Relaxed surfaces of Ir3Os7Si10La10 (P-4m2)

Miller indices refer to the conventional cell with roughly a = 4.2 Å, c = 36.5 Å. A slab's termination, or an adsorbate's site, needn't be the most stable one. Unless it was free, the lattice is the bulk crystal's, which may come from another functional.

A (001) slab (3 Ir, 10 La, 7 Os and 10 Si atoms), relaxed in RPBE:
30
Lattice="4.2397 0 0 0 4.2397 0 0 0 49.8771" pbc="T T F"
La 0 2.12 7.887
Si 2.12 0 8.929
Os 0 0 10.156
Os 2.12 2.12 10.158
Si 0 2.12 11.398
La 2.12 0 12.491
La 0 2.12 15.187
Si 2.12 0 16.278
Ir 0 0 17.544
Os 2.12 2.12 17.544
Si 0 2.12 18.808
La 2.12 0 19.891
La 0 2.12 22.59
Si 2.12 0 23.672
Ir 0 0 24.939
Os 2.12 2.12 24.939
Si 0 2.12 26.205
La 2.12 0 27.287
La 0 2.12 29.986
Si 2.12 0 31.069
Ir 0 0 32.333
Os 2.12 2.12 32.333
Si 0 2.12 33.599
La 2.12 0 34.69
La 0 2.12 37.386
Si 2.12 0 38.479
Os 0 0 39.721
Os 2.12 2.12 39.719
Si 0 2.12 40.948
La 2.12 0 41.99

A (001) slab with O added as an adsorbate (6 Ir, 20 La, 1 O, 14 Os and 20 Si atoms), relaxed in RPBE with the first 52 atoms held:
61
Lattice="4.2397 4.2397 0 -4.2397 4.2397 0 0 0 49.8771" pbc="T T F"
La 0 2.12 6.637
La 0 6.36 6.637
Si -2.12 4.24 7.679
Si 2.12 4.24 7.679
Os 0 0 8.906
Os -2.12 2.12 8.908
Os 2.12 2.12 8.908
Os 0 4.24 8.906
Si 0 2.12 10.148
Si 0 6.36 10.148
La -2.12 4.24 11.241
La 2.12 4.24 11.241
La 0 2.12 13.937
La 0 6.36 13.937
Si -2.12 4.24 15.028
Si 2.12 4.24 15.028
Ir 0 0 16.294
Os -2.12 2.12 16.294
Os 2.12 2.12 16.294
Ir 0 4.24 16.294
Si 0 2.12 17.558
Si 0 6.36 17.558
La -2.12 4.24 18.641
La 2.12 4.24 18.641
La 0 2.12 21.34
La 0 6.36 21.34
Si -2.12 4.24 22.422
Si 2.12 4.24 22.422
Ir 0 0 23.689
Os -2.12 2.12 23.689
Os 2.12 2.12 23.689
Ir 0 4.24 23.689
Si 0 2.12 24.955
Si 0 6.36 24.955
La -2.12 4.24 26.037
La 2.12 4.24 26.037
La 0 2.12 28.736
La 0 6.36 28.736
Si -2.12 4.24 29.819
Si 2.12 4.24 29.819
Ir 0 0 31.083
Os -2.12 2.12 31.083
Os 2.12 2.12 31.083
Ir 0 4.24 31.083
Si 0 2.12 32.349
Si 0 6.36 32.349
La -2.12 4.24 33.44
La 2.12 4.24 33.44
La 0 2.12 36.136
La 0 6.36 36.136
Si -2.12 4.24 37.229
Si 2.12 4.24 37.229
Os -2.085 6.359 38.422
Os -2.111 2.12 38.486
Os 0.004 4.245 38.464
Os 0.005 8.473 38.463
Si 0 2.12 39.601
Si 0.014 6.359 39.703
La 2 4.121 40.797
La -2.243 4.359 40.797
O 0.38 2.115 41.29

A (001) slab with O added as an adsorbate (6 Ir, 20 La, 1 O, 14 Os and 20 Si atoms), relaxed in RPBE with the first 52 atoms held:
61
Lattice="4.2397 4.2397 0 -4.2397 4.2397 0 0 0 49.8771" pbc="T T F"
La 0 2.12 6.637
La 0 6.36 6.637
Si -2.12 4.24 7.679
Si 2.12 4.24 7.679
Os 0 0 8.906
Os -2.12 2.12 8.908
Os 2.12 2.12 8.908
Os 0 4.24 8.906
Si 0 2.12 10.148
Si 0 6.36 10.148
La -2.12 4.24 11.241
La 2.12 4.24 11.241
La 0 2.12 13.937
La 0 6.36 13.937
Si -2.12 4.24 15.028
Si 2.12 4.24 15.028
Ir 0 0 16.294
Os -2.12 2.12 16.294
Os 2.12 2.12 16.294
Ir 0 4.24 16.294
Si 0 2.12 17.558
Si 0 6.36 17.558
La -2.12 4.24 18.641
La 2.12 4.24 18.641
La 0 2.12 21.34
La 0 6.36 21.34
Si -2.12 4.24 22.422
Si 2.12 4.24 22.422
Ir 0 0 23.689
Os -2.12 2.12 23.689
Os 2.12 2.12 23.689
Ir 0 4.24 23.689
Si 0 2.12 24.955
Si 0 6.36 24.955
La -2.12 4.24 26.037
La 2.12 4.24 26.037
La 0 2.12 28.736
La 0 6.36 28.736
Si -2.12 4.24 29.819
Si 2.12 4.24 29.819
Ir 0 0 31.083
Os -2.12 2.12 31.083
Os 2.12 2.12 31.083
Ir 0 4.24 31.083
Si 0 2.12 32.349
Si 0 6.36 32.349
La -2.12 4.24 33.44
La 2.12 4.24 33.44
La 0 2.12 36.136
La 0 6.36 36.136
Si -2.12 4.24 37.229
Si 2.12 4.24 37.229
Os 0 4.249 38.457
Os -2.11 6.36 38.456
Os 2.11 6.36 38.456
Os 0 8.47 38.457
Si 0 2.12 39.608
Si 0 6.36 39.701
La -2.12 4.24 40.784
La 2.12 4.24 40.784
O 0 2.12 41.309
